Relaxed point defects in Hg11O4I2BrCl (P1)

Each is one defect in a periodic cell, named by the atoms that it adds and removes. Nearby atoms may have rearranged, and its site needn't be the most stable one. Unless it was free, the lattice is the bulk crystal's, which may come from another functional.

One interstitial Hg atom (Br3Cl3Hg34I6O12, charge -4), loosely relaxed in r2SCAN+rVV10:
58
Lattice="-6.8577 7.0379 -0.0173 0.7046 1.9646 -10.1578 -12.7892 -7.0257 0.2285" pbc="T T T"
Hg -6.089 8.929 -10.17
Hg -5.657 1.954 -9.681
Br -8.314 6.887 -9.652
Br -14.677 -0.169 -9.619
Hg -15.737 3.079 -9.516
Hg -2.745 3.025 -9.362
Hg -12.187 5.161 -9.251
Hg -11.746 -1.885 -9.051
Hg -9.468 3.001 -9.093
O -13.465 3.023 -8.75
O -13.151 -3.982 -8.6
O -6.962 3.107 -8.414
Hg -6.053 5.032 -8.216
Hg -8.528 -1.493 -7.837
Hg -17.17 -0.028 -7.833
O -16.218 1.88 -7.646
O -3.059 1.944 -7.538
O -9.678 1.932 -7.27
Hg -4.946 0.086 -7.179
Hg -13.696 1.859 -6.985
Hg -0.685 1.873 -7.046
Hg -10.988 -0.233 -6.767
Hg -7.416 1.978 -6.521
Hg -10.592 -3.977 -6.348
Cl -8.509 4.96 -6.348
Cl -14.749 -2.116 -6.198
Hg -4.17 3.114 -6.213
Hg -10.817 3.219 -6.028
Cl -8.041 -3.109 -5.318
Hg -7.314 7.38 -5
Hg -11.976 -2.503 -4.776
Hg -13.488 0.443 -4.847
Hg -5.806 4.38 -4.694
Hg -12.261 4.68 -4.487
Hg -6.947 0.704 -4.325
I -16.819 0.48 -4.234
I -3.681 0.619 -3.959
I -10.161 0.707 -3.629
O -7.025 5.736 -3.501
O -13.166 -1.241 -3.443
O -6.592 -1.124 -3.125
Hg -15.003 -2.037 -3.015
Hg -8.5 -1.997 -2.852
Hg -8.833 4.974 -2.94
O -10.411 -2.884 -2.694
O -4.037 4.213 -2.716
O -10.651 4.2 -2.422
I -13.316 -4.759 -2.177
I -13.645 2.194 -2.231
Hg -10.097 -4.855 -1.665
I -6.99 2.453 -1.711
Hg -5.233 5.572 -1.498
Hg -3.721 2.453 -1.36
Hg -11.61 -1.743 -1.311
Hg -10.36 2.446 -1.087
Hg -4.968 -1.57 -1.045
Br -8.825 -1.52 -0.003
Hg -13.019 -0.186 0.141

One interstitial Hg atom (Br3Cl3Hg34I6O12, charge -1, atomic moments summing to 0.7 μB), loosely relaxed in r2SCAN+rVV10:
58
Lattice="-6.8577 7.0379 -0.0173 0.7046 1.9646 -10.1578 -12.7892 -7.0257 0.2285" pbc="T T T"
Hg -5.825 1.955 -10.064
Hg -12.17 1.753 -9.925
Hg -12.103 -4.901 -9.79
Br -7.986 -0.044 -9.662
Hg -15.516 2.625 -9.656
Br -8.339 6.979 -9.625
Br -14.551 -0.288 -9.484
Hg -2.898 3.046 -9.352
Hg -9.419 2.928 -9.253
Hg -10.33 -2.069 -9.213
O -6.96 3.132 -8.67
O -13.388 3.024 -8.626
O -13.32 -3.774 -8.424
Hg -12.516 4.955 -8.281
Hg -6.048 5.052 -8.281
Hg -4.081 -0.049 -7.876
Hg -12.76 -1.712 -7.686
Hg -17.202 0.024 -7.715
O -16.132 1.893 -7.588
O -3.187 1.876 -7.517
O -9.634 1.955 -7.321
Hg -11.069 0.286 -7.206
Hg -7.186 1.919 -6.868
Hg -0.701 1.95 -6.924
Hg -13.849 2.02 -6.687
Hg -10.425 -3.814 -6.32
Cl -8.071 -2.115 -6.315
Cl -8.403 4.974 -6.347
Cl -14.903 -2.164 -6.111
Hg -4.313 3.002 -6.101
Hg -10.66 3.298 -5.999
Hg -7.327 7.49 -4.877
Hg -7.043 0.422 -4.788
Hg -11.911 -2.527 -4.604
Hg -13.447 0.543 -4.592
Hg -5.772 4.459 -4.574
Hg -12.306 4.563 -4.515
I -16.842 0.486 -4.336
I -3.76 0.559 -3.995
I -10.196 0.604 -3.864
O -6.96 5.877 -3.412
O -13.163 -1.25 -3.315
O -6.759 -1.194 -3.334
Hg -8.546 -2.13 -2.973
Hg -8.771 5.059 -2.92
Hg -15.022 -1.975 -2.839
O -10.325 -3.083 -2.645
O -10.577 4.2 -2.482
O -4.093 4.354 -2.546
I -13.35 -4.718 -2.014
I -13.462 2.359 -1.966
I -7.043 2.42 -2.012
Hg -16.683 1.928 -1.773
Hg -5.334 5.723 -1.364
Hg -11.583 -1.914 -1.253
Hg -4.963 -1.486 -1.302
Hg -3.889 2.519 -1.321
Hg -10.291 2.434 -1.195

One interstitial Hg atom (Br3Cl3Hg34I6O12, charge -3, atomic moments summing to 0.7 μB), loosely relaxed in r2SCAN+rVV10:
58
Lattice="-6.8577 7.0379 -0.0173 0.7046 1.9646 -10.1578 -12.7892 -7.0257 0.2285" pbc="T T T"
Br -8.074 0.126 -9.98
Hg -12.446 2.024 -9.915
Br -8.301 7.034 -9.918
Hg -5.637 1.725 -9.757
Br -14.644 -0.177 -9.61
Hg -9.14 3.016 -9.532
Hg -2.838 2.882 -9.399
Hg -15.858 3.17 -9.223
Hg -11.4 5.066 -9.053
O -13.127 -3.927 -8.571
O -6.926 3.046 -8.579
O -13.591 3.144 -8.535
Hg -5.98 4.956 -8.385
Hg -12.282 -1.974 -8.174
Hg -17.201 -0.026 -7.863
Hg -10.712 0.087 -7.76
O -9.714 2.021 -7.573
O -16.247 1.853 -7.475
O -3.032 1.86 -7.549
Hg -8.131 -1.364 -7.137
Hg -5.258 0.041 -7.131
Hg -0.715 1.829 -7.026
Hg -13.67 1.809 -6.893
Hg -7.541 2.169 -6.564
Cl -8.467 5.021 -6.495
Hg -10.917 3.41 -6.391
Hg -4.152 3.076 -6.271
Cl -14.683 -2.148 -6.244
Hg -10.607 -4.109 -6.079
Cl -8.097 -3.472 -4.989
Hg -7.259 7.361 -4.97
Hg -13.504 0.277 -4.844
Hg -5.74 4.415 -4.764
Hg -5.47 -2.203 -4.711
Hg -12.008 -2.709 -4.472
I -10.293 0.489 -4.258
Hg -6.937 0.926 -4.349
I -3.607 0.671 -4
I -16.845 0.467 -3.89
O -7.029 5.685 -3.545
O -13.236 -1.292 -3.33
O -6.612 -1.007 -3.259
Hg -8.875 4.895 -3.131
Hg -15.06 -2.114 -2.916
Hg -8.494 -1.803 -2.801
O -10.729 4.112 -2.772
O -4.092 4.099 -2.694
O -10.4 -2.682 -2.483
I -13.254 -4.711 -1.957
I -13.645 2.227 -1.984
Hg -10.429 2.145 -1.674
I -7.015 2.429 -1.743
Hg -5.252 5.55 -1.537
Hg -3.777 2.366 -1.347
Hg -10.086 -4.434 -1.189
Hg -4.992 -1.753 -1.247
Hg -11.65 -1.405 -1.244
Hg -19.52 -0.003 0.204

One interstitial O atom (Br3Cl3Hg33I6O13, charge +2), loosely relaxed in r2SCAN+rVV10:
58
Lattice="-6.8577 7.0379 -0.0173 0.7046 1.9646 -10.1578 -12.7892 -7.0257 0.2285" pbc="T T T"
Hg -18.679 1.758 -9.889
Hg -5.757 1.916 -9.86
Hg -12.456 2.086 -9.932
Br -8.296 6.902 -9.744
Br -7.908 -0.204 -9.632
Hg -2.667 2.751 -9.479
Br -14.529 -0.125 -9.418
Hg -9.38 3.069 -9.127
Hg -8.861 -2.914 -8.817
Hg -12.973 -2 -8.687
O -13.689 3.292 -8.598
O -13.005 -4.164 -8.518
O -6.916 3.11 -8.538
O -10.725 -1.929 -8.266
Hg -6.013 5.059 -8.237
Hg -12.452 5.036 -8.047
Hg -3.832 -0.149 -7.695
Hg -10.217 -0.038 -7.682
Hg -17.261 0.124 -7.709
O -16.295 2.042 -7.577
O -2.99 1.827 -7.526
O -9.684 1.896 -7.294
Hg -14.034 1.91 -6.811
Hg -0.57 1.894 -6.84
Hg -7.183 2.052 -6.648
Cl -8.573 4.895 -6.48
Hg -10.523 -3.835 -6.154
Cl -14.553 -2.273 -6.243
Cl -8.07 -1.976 -6.15
Hg -4.107 3.074 -6.201
Hg -10.889 3.061 -5.937
Hg -7.376 7.297 -4.872
Hg -13.472 0.424 -4.776
Hg -5.782 4.336 -4.705
Hg -11.885 -2.47 -4.524
Hg -6.955 0.617 -4.534
Hg -12.402 4.559 -4.516
I -16.829 0.2 -4.284
I -3.662 0.525 -4.099
I -10.34 0.725 -3.864
O -7.065 5.615 -3.501
O -13.174 -1.209 -3.31
O -6.653 -1.13 -3.219
Hg -8.899 4.857 -2.995
Hg -14.937 -2.145 -2.909
Hg -8.519 -1.824 -2.781
O -3.939 4.02 -2.697
O -10.761 4.131 -2.482
O -10.364 -2.609 -2.397
Hg -10.191 -4.867 -2.273
I -14.178 2.166 -1.974
I -6.995 2.355 -1.833
I -12.996 -4.786 -1.749
Hg -3.727 2.201 -1.465
Hg -5.177 5.338 -1.502
Hg -5.004 -1.539 -1.201
Hg -11.594 -1.4 -1.145
Hg -10.375 2.442 -1.149

One interstitial O atom (Br3Cl3Hg33I6O13, charge +4), loosely relaxed in r2SCAN+rVV10:
58
Lattice="-6.8577 7.0379 -0.0173 0.7046 1.9646 -10.1578 -12.7892 -7.0257 0.2285" pbc="T T T"
Hg -5.587 2.155 -9.995
Hg -12.193 1.942 -9.902
Hg -6.075 8.843 -9.918
Br -7.8 -0.087 -9.753
Br -8.482 6.256 -9.756
Br -14.464 0.126 -9.705
Hg -8.971 2.574 -9.749
Hg -15.722 2.966 -9.163
Hg -2.69 3.115 -9.119
O -6.822 3.22 -8.604
O -13.266 3.156 -8.502
O -13.105 -4.05 -8.297
Hg -12.098 -2.126 -8.126
Hg -5.721 -1.86 -8.133
Hg -5.87 5.103 -8.084
Hg -10.475 -0.131 -7.942
O -9.616 1.885 -7.825
Hg -4.138 0.136 -7.649
Hg -16.902 -0.036 -7.529
O -2.943 1.888 -7.357
O -15.87 1.855 -7.244
Hg -7.223 2.036 -6.812
Hg -0.519 1.876 -6.657
Hg -13.584 2.092 -6.611
Cl -8.176 -2.052 -6.494
Cl -14.666 -1.842 -6.482
Hg -10.631 3.219 -6.488
Cl -8.395 4.807 -6.225
Hg -4.096 3.187 -6.08
Hg -10.271 -3.964 -5.957
Hg -7.022 0.248 -4.995
Hg -12.172 4.339 -4.755
Hg -13.808 0.147 -4.738
Hg -5.746 4.56 -4.682
Hg -12.028 -2.801 -4.488
I -11.065 0.567 -4.52
Hg -0.342 0.551 -4.464
I -3.732 0.791 -4.035
I -16.426 0.663 -3.817
O -6.661 -1.405 -3.608
O -13.365 -1.561 -3.335
O -8.957 0.421 -3.271
O -6.926 5.715 -3.308
Hg -8.865 5.097 -3.106
Hg -8.489 -2.149 -3.041
Hg -15.175 -2.32 -2.797
O -10.783 4.542 -2.777
O -10.318 -2.886 -2.483
O -4.275 4.038 -2.531
Hg -5.039 -0.748 -1.871
I -8.73 1.786 -1.94
I -13.522 2.328 -1.808
I -13.218 -4.772 -1.647
Hg -11.509 -1.455 -1.379
Hg -5.368 5.412 -1.288
Hg -10.092 -4.509 -0.994
Hg -3.77 2.56 -1.041
Hg -11.367 3.502 -0.745

One interstitial O atom (Br3Cl3Hg33I6O13, charge -2), loosely relaxed in r2SCAN+rVV10:
58
Lattice="-6.8577 7.0379 -0.0173 0.7046 1.9646 -10.1578 -12.7892 -7.0257 0.2285" pbc="T T T"
Hg -12.237 1.973 -9.919
Br -8.358 7.084 -9.693
Br -14.584 -0.112 -9.457
Hg -2.934 2.872 -9.416
Hg -15.93 2.944 -9.272
Br -8.051 -0.47 -9.191
Hg -9.761 3.936 -9.132
O -7.059 3.181 -8.873
O -13.148 -3.88 -8.552
O -13.502 3.11 -8.576
Hg -5.939 4.891 -8.455
Hg -12.198 -1.991 -8.159
Hg -12.549 4.998 -8.139
Hg -17.195 -0.088 -7.767
Hg -10.694 0.074 -7.781
Hg -4.259 0.065 -7.663
O -3.204 1.932 -7.484
O -9.753 1.956 -7.531
O -16.311 1.84 -7.413
Hg -7.344 1.965 -7.108
Hg -0.652 2.007 -6.948
Hg -13.791 1.921 -6.767
Cl -8.403 4.932 -6.339
Cl -14.644 -2.232 -6.106
Hg -10.738 3.1 -6.056
Hg -4.261 3.204 -6.117
Cl -8.081 -2.465 -6.048
Hg -10.487 -4.009 -5.934
Hg -6.941 0.457 -5.06
Hg -0.548 0.482 -4.876
Hg -13.522 0.403 -4.719
Hg -5.856 4.57 -4.632
I -10.259 0.358 -4.499
Hg -12.178 4.571 -4.544
Hg -11.887 -2.58 -4.331
I -3.646 0.623 -4.063
I -16.833 0.491 -3.943
O -6.574 -1.034 -3.501
O -7.114 5.908 -3.443
O -13.11 -1.144 -3.23
Hg -8.388 -1.871 -2.95
Hg -8.883 5.009 -2.89
Hg -14.912 -1.977 -2.757
O -3.939 4.198 -2.585
O -10.169 -2.772 -2.393
O -10.571 3.974 -2.33
I -6.83 2.535 -2.169
I -13.578 2.36 -2.022
I -13.215 -4.637 -1.85
Hg -9.948 1.969 -1.754
O -9.182 0.053 -1.378
Hg -3.685 2.399 -1.351
Hg -5.239 5.521 -1.446
Hg -9.907 -4.559 -1.189
Hg -5.121 -1.771 -1.079
Hg -11.129 -1.262 -1.073
Hg -7.157 -0.211 -0.388
Hg -19.596 -0.012 0.199

One interstitial O atom (Br3Cl3Hg33I6O13, charge -4), loosely relaxed in r2SCAN+rVV10:
58
Lattice="-6.8577 7.0379 -0.0173 0.7046 1.9646 -10.1578 -12.7892 -7.0257 0.2285" pbc="T T T"
Hg -6.086 8.841 -10.08
Hg -12.379 1.781 -9.959
Br -14.637 -0.188 -9.552
Hg -2.953 2.968 -9.553
Br -8.309 6.88 -9.506
Hg -9.361 3.16 -9.386
Hg -15.975 3.018 -9.32
Br -8.102 -0.671 -8.94
Hg -5.404 4.624 -8.918
O -7.19 2.99 -8.678
O -13.265 -3.937 -8.626
O -13.497 3.081 -8.618
Hg -12.431 4.9 -8.258
Hg -12.379 -2.026 -8.125
Hg -4.102 -0.019 -7.921
Hg -10.774 -0.015 -7.741
O -9.777 1.885 -7.581
O -3.172 1.917 -7.624
Hg -5.005 7.099 -7.546
O -16.196 2.055 -7.445
Hg -0.738 1.944 -6.98
Hg -7.283 1.945 -6.858
Hg -13.925 1.89 -6.778
Hg -4.278 3.261 -6.344
Cl -14.626 -2.185 -6.175
Hg -10.804 3.077 -6.15
Cl -8.482 4.819 -6.081
Hg -10.457 -3.841 -6.039
Cl -8.025 -2.388 -5.822
Hg -6.905 0.495 -4.791
Hg -0.324 0.706 -4.766
Hg -5.709 4.71 -4.784
Hg -13.442 0.402 -4.739
Hg -12.176 4.553 -4.585
Hg -11.877 -2.555 -4.334
I -3.615 0.724 -4.339
I -10.278 0.573 -4.244
I -16.719 0.599 -3.901
O -6.424 -1.08 -3.368
O -6.855 5.999 -3.444
O -13.155 -1.162 -3.212
Hg -8.701 5.2 -3.032
Hg -14.972 -1.996 -2.783
Hg -8.345 -1.867 -2.845
O -4.022 4.182 -2.698
O -10.558 4.501 -2.557
O -10.239 -2.798 -2.478
I -7.062 2.497 -2.208
I -13.6 2.432 -2.031
I -13.291 -4.673 -1.85
Hg -3.813 2.151 -1.721
Hg -5.267 5.345 -1.354
Hg -10.023 -4.551 -1.268
Hg -4.989 -1.275 -1.217
O -9.038 -0.322 -1.238
Hg -10.486 2.746 -1.233
Hg -11.051 -1.2 -1.058
Hg -7.154 -0.396 -0.071

One interstitial O atom (Br3Cl3Hg33I6O13, charge -1, atomic moments summing to 0.7 μB), loosely relaxed in r2SCAN+rVV10:
58
Lattice="-6.8577 7.0379 -0.0173 0.7046 1.9646 -10.1578 -12.7892 -7.0257 0.2285" pbc="T T T"
Hg -12.298 1.947 -9.893
Br -8.382 6.916 -9.669
Br -14.593 -0.108 -9.481
Hg -2.925 2.878 -9.461
Br -8.025 -0.419 -9.157
Hg -15.95 2.967 -9.232
Hg -9.501 3.477 -9.189
O -7.061 3.193 -8.839
O -13.18 -3.9 -8.581
O -13.514 3.118 -8.56
Hg -5.97 4.948 -8.414
Hg -12.24 -2.003 -8.154
Hg -12.493 4.975 -8.211
Hg -4.074 -0.03 -7.793
Hg -17.174 -0.068 -7.748
Hg -10.658 0.023 -7.744
O -3.157 1.903 -7.547
O -9.737 1.968 -7.503
O -16.275 1.851 -7.383
Hg -7.224 1.942 -7.084
Hg -0.636 1.987 -6.97
Hg -13.78 1.953 -6.73
Cl -8.423 4.903 -6.345
Hg -4.219 3.161 -6.163
Cl -14.633 -2.216 -6.126
Cl -8.092 -2.418 -6.028
Hg -10.74 3.139 -6.037
Hg -10.472 -4.002 -5.914
Hg -6.924 0.44 -5.005
Hg -7.319 7.513 -4.921
Hg -13.529 0.404 -4.699
Hg -5.79 4.541 -4.677
I -10.232 0.4 -4.475
Hg -12.223 4.579 -4.52
Hg -11.933 -2.582 -4.346
I -3.65 0.606 -4.129
I -16.782 0.552 -3.874
O -7.036 5.891 -3.484
O -6.614 -1.048 -3.438
O -13.134 -1.148 -3.215
Hg -8.846 5.067 -2.953
Hg -8.425 -1.88 -2.914
Hg -14.946 -1.985 -2.757
O -3.984 4.196 -2.605
O -10.2 -2.751 -2.358
O -10.591 4.115 -2.393
I -6.885 2.514 -2.231
I -13.234 -4.655 -1.885
I -13.522 2.413 -1.926
Hg -10.052 2.146 -1.768
Hg -3.72 2.376 -1.405
Hg -5.273 5.509 -1.447
Hg -9.948 -4.557 -1.156
O -9.371 0.229 -1.163
Hg -5.148 -1.645 -1.104
Hg -11.267 -1.318 -1.107
Hg -7.233 -0.151 -0.45
Hg -6.818 6.995 -0.029

One interstitial I atom (Br3Cl3Hg33I7O12, charge +1), loosely relaxed in r2SCAN+rVV10:
58
Lattice="-6.8577 7.0379 -0.0173 0.7046 1.9646 -10.1578 -12.7892 -7.0257 0.2285" pbc="T T T"
Br -8.418 0.291 -9.866
Hg -5.897 1.887 -9.95
Hg -18.865 1.991 -9.92
Br -14.815 -0.307 -9.55
Hg -11.814 4.386 -9.614
Br -8.358 6.991 -9.614
Hg -2.873 2.938 -9.423
Hg -15.914 3.049 -9.228
Hg -9.38 3.008 -9.122
O -13.496 2.983 -8.752
O -7.022 3.127 -8.56
O -13.148 -3.852 -8.549
Hg -5.995 5.023 -8.315
Hg -12.281 -1.939 -8.163
I -5.637 -0.759 -7.699
Hg -17.18 -0.004 -7.706
Hg -10.707 0.044 -7.672
O -3.018 2.062 -7.464
O -16.21 1.885 -7.401
O -9.714 1.883 -7.239
Hg -2.954 -0.099 -7.108
Hg -0.564 2.135 -6.87
Hg -13.71 2.079 -6.823
Hg -7.247 2.097 -6.623
Cl -8.548 4.924 -6.378
Cl -14.769 -1.988 -6.319
Hg -4.202 3.248 -6.186
Cl -8.288 -2.257 -6.064
Hg -10.447 -3.909 -6.016
Hg -10.894 3.041 -5.883
Hg -13.627 0.452 -4.836
Hg -0.365 0.69 -4.734
Hg -5.798 4.621 -4.728
Hg -12.107 -2.514 -4.639
Hg -7.11 0.633 -4.516
Hg -12.431 4.566 -4.524
I -3.772 0.633 -4.115
I -16.835 0.625 -3.964
I -10.331 0.66 -3.658
O -7.043 5.893 -3.518
O -13.368 -1.212 -3.442
O -6.773 -1.138 -3.293
Hg -15.177 -2.059 -2.995
Hg -8.615 -2.028 -2.99
Hg -8.855 5.114 -3.006
O -4.192 4.142 -2.695
O -10.417 -2.957 -2.627
O -10.622 4.261 -2.437
I -13.725 2.41 -2.052
I -13.4 -4.677 -1.893
I -7.183 2.445 -1.816
Hg -5.335 5.516 -1.453
Hg -11.718 -1.702 -1.416
Hg -3.839 2.384 -1.4
Hg -5.04 -1.463 -1.279
Hg -10.103 -4.583 -1.201
Hg -10.161 2.483 -1.179
Hg -13.334 -0.492 0.144

One interstitial I atom (Br3Cl3Hg33I7O12, charge +3), loosely relaxed in r2SCAN+rVV10:
58
Lattice="-6.8577 7.0379 -0.0173 0.7046 1.9646 -10.1578 -12.7892 -7.0257 0.2285" pbc="T T T"
Hg -6.162 8.878 -10.129
Br -8.108 -0.11 -10
Br -14.6 -0.143 -9.666
Hg -5.907 1.91 -9.696
Hg -2.867 2.89 -9.509
Hg -15.829 2.969 -9.512
Br -8.354 6.833 -9.495
Hg -9.208 3.267 -9.04
Hg -10.606 -0.311 -8.894
O -13.431 3.086 -8.7
O -13.292 -4.043 -8.535
O -6.943 3.177 -8.36
Hg -12.461 -2.066 -8.349
Hg -5.978 5.129 -8.35
Hg -12.425 4.908 -8.212
Hg -17.04 0 -7.831
Hg -4.121 -0.032 -7.786
O -16.06 1.912 -7.595
O -3.214 1.904 -7.596
O -9.672 1.672 -7.359
Hg -13.686 1.831 -6.933
Hg -0.762 1.853 -6.921
I -8.372 0.356 -6.582
Hg -10.395 -3.933 -6.317
Cl -14.836 -2.203 -6.311
Hg -4.133 3.282 -6.225
Cl -8.64 4.713 -6.199
Cl -7.854 -2.383 -6.119
Hg -6.883 2.712 -6.074
Hg -10.877 2.835 -5.901
Hg -11.988 -2.647 -4.794
Hg -13.423 0.362 -4.849
Hg -0.498 0.554 -4.731
Hg -5.639 4.757 -4.588
I -3.909 0.589 -4.367
Hg -12.287 4.392 -4.423
I -16.88 0.394 -4.214
Hg -6.655 0.842 -3.616
O -13.181 -1.363 -3.519
I -10.202 0.702 -3.466
O -7.099 5.876 -3.391
O -6.69 -1.325 -3.212
Hg -15.024 -2.102 -2.997
Hg -8.583 -2.119 -3.044
Hg -8.922 5.108 -2.873
O -10.467 -2.93 -2.769
O -4.093 4.192 -2.715
O -10.753 4.343 -2.359
I -13.668 2.256 -2.143
I -13.382 -4.735 -1.899
Hg -11.647 -1.484 -1.595
I -7.175 2.619 -1.641
Hg -10.161 -4.663 -1.459
Hg -3.746 2.443 -1.41
Hg -5.247 5.532 -1.405
Hg -5.149 -1.449 -1.128
Hg -10.693 2.475 -1.078
Hg -13.004 0.004 0.023

One interstitial I atom (Br3Cl3Hg33I7O12, charge -1), loosely relaxed in r2SCAN+rVV10:
58
Lattice="-6.8577 7.0379 -0.0173 0.7046 1.9646 -10.1578 -12.7892 -7.0257 0.2285" pbc="T T T"
Hg -5.765 1.974 -10.07
Hg 0.593 2.053 -10.149
Br -14.911 0.494 -9.849
Hg -12.432 2.056 -9.799
Br -8.484 6.962 -9.837
Br -8.101 0.105 -9.68
Hg -9.383 2.994 -9.298
Hg -2.832 3.151 -9.313
Hg -16.046 3.222 -9.113
O -6.886 3.176 -8.699
O -13.232 -3.892 -8.386
O -13.579 3.254 -8.435
Hg -6.068 5.151 -8.449
Hg -12.271 -1.894 -8.151
Hg -5.783 -1.877 -8.171
Hg -4.074 0.038 -7.906
Hg -17.345 0.182 -7.762
Hg -10.532 -0.017 -7.685
O -2.99 1.849 -7.555
O -9.637 1.943 -7.407
O -16.363 2.057 -7.279
Hg -0.52 1.712 -7.03
Hg -7.159 2.085 -6.837
I -14.93 -1.435 -6.66
Hg -13.952 2.248 -6.52
Cl -8.555 4.879 -6.529
Cl -8.331 -1.876 -6.42
Hg -4.034 2.99 -6.076
Hg -10.804 3.174 -6.124
Hg -10.634 -3.744 -5.936
Hg -7.176 7.131 -5.113
Hg -7.074 0.52 -4.789
Hg -12.399 4.58 -4.677
Hg -5.754 4.228 -4.647
Hg -12.197 -2.293 -4.503
Hg -13.638 0.902 -4.355
Cl -14.428 -4.077 -4.317
I -10.355 0.71 -4.033
I -3.847 0.38 -3.928
I -16.967 0.823 -3.679
O -7.061 5.617 -3.583
O -6.855 -1.221 -3.463
O -13.348 -0.961 -3.219
Hg -8.924 4.874 -3.149
Hg -8.688 -1.973 -2.991
Hg -15.208 -1.802 -2.807
O -10.757 4.104 -2.638
O -4.251 4.293 -2.625
O -10.519 -2.687 -2.451
I -7.122 2.335 -2.049
I -13.696 2.562 -1.707
Hg -5.519 5.674 -1.528
Hg -5.04 -1.486 -1.439
Hg -10.412 2.442 -1.255
Hg -11.686 -1.317 -1.217
Hg -3.938 2.667 -1.219
Hg -10.198 -4.389 -1.072
I -13.392 -4.149 -1.081

One interstitial I atom (Br3Cl3Hg33I7O12, charge -3), loosely relaxed in r2SCAN+rVV10:
58
Lattice="-6.8577 7.0379 -0.0173 0.7046 1.9646 -10.1578 -12.7892 -7.0257 0.2285" pbc="T T T"
Hg 0.538 1.987 -10.142
Hg -5.715 1.972 -10.01
Br -14.934 0.475 -9.848
Hg -12.447 1.998 -9.778
Br -8.483 6.823 -9.79
Br -8.045 0.058 -9.647
Hg -9.4 2.942 -9.278
Hg -2.79 3.234 -9.247
Hg -16.05 3.289 -9.001
O -6.869 3.169 -8.679
O -13.636 3.227 -8.456
O -13.341 -4.012 -8.415
Hg -6.047 5.143 -8.431
Hg -11.644 -2.171 -8.266
Hg -5.838 -1.918 -8.128
Hg -4.139 0.009 -7.872
Hg -17.293 0.153 -7.709
O -3.038 1.798 -7.548
O -9.548 2.015 -7.382
Hg -11.512 0.426 -7.334
O -16.289 2.012 -7.189
Hg -0.529 1.657 -7.043
Hg -7.238 1.975 -6.853
I -14.963 -1.48 -6.638
Hg -13.905 2.067 -6.556
Cl -8.513 4.944 -6.456
Cl -8.235 -1.967 -6.291
Hg -4.09 2.955 -6.091
Hg -10.749 3.235 -6.13
Hg -10.583 -3.761 -5.865
Hg -7.137 7.139 -5.08
Hg -6.981 0.413 -4.813
Hg -5.786 4.171 -4.618
Hg -12.422 4.477 -4.624
Hg -12.154 -2.292 -4.464
Cl -14.457 -4.085 -4.413
Hg -13.594 0.994 -4.224
I -10.3 0.688 -3.975
I -3.8 0.395 -3.775
I -16.935 0.79 -3.658
O -7.056 5.608 -3.55
O -6.797 -1.254 -3.365
O -13.328 -0.985 -3.19
Hg -8.916 4.858 -3.114
Hg -8.645 -1.969 -2.896
Hg -15.178 -1.842 -2.827
O -10.743 4.078 -2.593
O -4.239 4.312 -2.636
O -10.48 -2.707 -2.424
I -7.106 2.316 -2.076
I -13.69 2.548 -1.627
Hg -5.484 5.74 -1.539
Hg -4.98 -1.472 -1.388
Hg -10.404 2.357 -1.261
I -13.378 -4.24 -1.222
Hg -11.667 -1.394 -1.16
Hg -3.97 2.729 -1.155
Hg -10.178 -4.491 -1.082

One interstitial I atom (Br3Cl3Hg33I7O12, charge +2, atomic moments summing to 0.8 μB), loosely relaxed in r2SCAN+rVV10:
58
Lattice="-6.8577 7.0379 -0.0173 0.7046 1.9646 -10.1578 -12.7892 -7.0257 0.2285" pbc="T T T"
Hg -6.102 8.934 -10.17
Br -7.995 -0.01 -10.024
Br -14.589 -0.037 -9.733
Hg -5.814 1.944 -9.717
Hg -2.778 2.867 -9.509
Hg -15.83 2.999 -9.465
Br -8.334 6.857 -9.467
Hg -10.412 -1.151 -9.241
Hg -9.381 3.019 -9.002
O -13.233 -4.031 -8.572
O -13.419 3.126 -8.641
O -6.954 3.118 -8.356
Hg -12.826 -1.817 -8.339
Hg -6.033 5.089 -8.293
Hg -12.402 4.95 -8.141
Hg -17.115 -0.001 -7.814
Hg -4.041 -0.03 -7.675
O -16.121 1.904 -7.568
O -3.112 1.921 -7.545
O -9.935 1.712 -7.244
Hg -0.644 1.832 -6.986
Hg -13.693 1.913 -6.838
I -9.169 -0.063 -6.694
Cl -14.711 -1.916 -6.505
Hg -10.482 -3.958 -6.267
Hg -7.1 2.414 -6.265
Cl -8.63 4.774 -6.254
Hg -4.085 3.259 -6.224
Cl -7.977 -2.423 -6.084
Hg -10.9 2.992 -5.758
Hg -7.298 7.493 -4.848
Hg -12.017 -2.603 -4.736
Hg -13.417 0.518 -4.691
Hg -5.646 4.642 -4.702
Hg -12.312 4.611 -4.363
I -3.746 0.588 -4.208
I -16.756 0.577 -4.092
Hg -6.857 0.885 -4.14
O -13.21 -1.314 -3.47
O -6.999 5.797 -3.472
I -10.27 0.784 -3.397
O -6.704 -1.096 -3.182
Hg -15.046 -2.092 -2.988
Hg -8.562 -1.978 -2.982
Hg -8.822 5.037 -2.919
O -10.409 -2.874 -2.717
O -4.089 4.158 -2.712
O -10.642 4.309 -2.313
I -13.319 -4.73 -1.979
I -13.635 2.383 -2.008
Hg -10.049 -4.754 -1.565
I -7.048 2.512 -1.605
Hg -11.628 -1.495 -1.515
Hg -3.754 2.355 -1.469
Hg -5.286 5.493 -1.46
Hg -5.031 -1.418 -1.125
Hg -10.417 2.565 -0.944
Hg -12.954 0.02 0.116
